Relaxed crystal structures

CsAuAs (Cmce), relaxed in r2SCAN:
{"group": "Cmce", "cell": {"a": 7.061, "b": 13.169, "c": 8.639}, "sites": [["Cs", "8f", 0, 0.1425, 0.6178], ["Au", "8e", 0.25, 0.0877, 0.25], ["As", "8f", 0, 0.0896, 0.0478]]}

CsAuAs2 (R-3), relaxed in r2SCAN:
{"group": "R-3", "cell": {"a": 8.95, "c": 18.191}, "sites": [["Cs", "3b", 0, 0, 0.5], ["Cs", "6c", 0, 0, 0.2016], ["Au", "9e", 0.5, 0, 0], ["As", "18f", 0.2327, -0.0069, 0.0355]]}
